Relaxed point defects in N3Ti2Mo2In2 (R-3m)

Each is one defect in a periodic cell, named by the atoms that it adds and removes. Nearby atoms may have rearranged, and its site needn't be the most stable one. Unless it was free, the lattice is the bulk crystal's, which may come from another functional.

One In vacancy (In17Mo18N27Ti18), relaxed in r2SCAN:
80
Lattice="-3.1072 3.5879 14.297 -7.7681 -4.4849 14.297 -1.5536 -0.897 28.5941" pbc="T T T"
In -1.553 -0.897 5.713
In -1.553 -0.897 8.501
Mo -3.024 -1.746 10.835
Mo -1.551 0.799 10.838
N -3.155 0.027 11.946
N -4.598 -2.655 11.953
Ti -6.216 -3.589 13.008
Ti -1.553 -0.897 12.997
Ti -4.665 -0.892 13.051
Ti -3.103 1.795 13.051
N -6.211 -1.79 14.302
N -3.113 -1.798 14.298
N -4.659 0.898 14.297
N -1.553 0.898 14.299
Ti -4.667 -2.694 15.528
Ti -3.105 -0.007 15.57
N -4.662 -0.953 16.649
N -3.15 1.815 16.64
N -6.169 -3.562 16.651
N -1.521 -0.878 16.656
Mo -7.709 -4.451 17.733
Mo -4.662 0.823 17.734
Mo -6.271 -1.761 17.77
Mo -3.053 -1.763 17.767
In -4.661 -2.691 20.044
In -7.831 -2.6 20.051
In -6.321 0.011 20.052
In -2.996 0.011 20.05
In -7.78 -2.669 22.848
In -4.662 -2.692 22.819
In -6.238 -0.001 22.848
In -3.085 0 22.848
Mo -6.149 -3.55 25.149
Mo -4.659 -0.972 25.148
Mo -3.19 1.845 25.135
Mo -7.844 -0.852 25.183
Mo -1.478 -0.853 25.183
N -7.717 -4.456 26.25
N -9.322 -1.864 26.246
N -6.251 -1.774 26.248
N -4.661 0.842 26.243
N -3.071 -1.773 26.251
Ti -4.662 -2.692 27.29
Ti -6.212 -0.006 27.348
Ti -3.105 0.003 27.348
Ti -7.771 -2.684 27.354
N -6.219 -3.591 28.6
N -7.763 -0.896 28.599
N -4.659 -0.895 28.594
N -1.564 -0.903 28.595
N -3.106 1.794 28.596
Ti -3.116 -1.799 29.824
Ti -7.773 -4.488 29.853
Ti -9.322 -1.788 29.869
Ti -6.213 -1.794 29.867
Ti -4.666 0.902 29.867
N -7.767 -2.729 30.949
N -4.624 -2.67 30.941
N -6.263 0.027 30.946
N -3.11 -0.048 30.937
Mo -9.402 -3.539 32.008
Mo -6.136 -3.543 32.013
Mo -4.726 -0.861 32.031
Mo -7.768 -0.962 32.067
In -9.275 -1.894 34.348
In -6.258 -1.891 34.349
In -4.596 0.988 34.347
In -7.77 -4.486 37.055
In -9.309 -1.815 37.145
In -6.227 -1.813 37.145
In -4.649 0.916 37.145
Mo -6.279 0.039 39.445
Mo -7.767 -2.779 39.48
N -9.383 -3.553 40.543
N -7.769 -0.939 40.545
Ti -9.317 -1.8 41.651
Ti -9.317 -3.591 44.166
Ti -7.767 -0.895 44.164
N -9.354 -1.774 45.246
Mo -10.873 -2.785 46.305
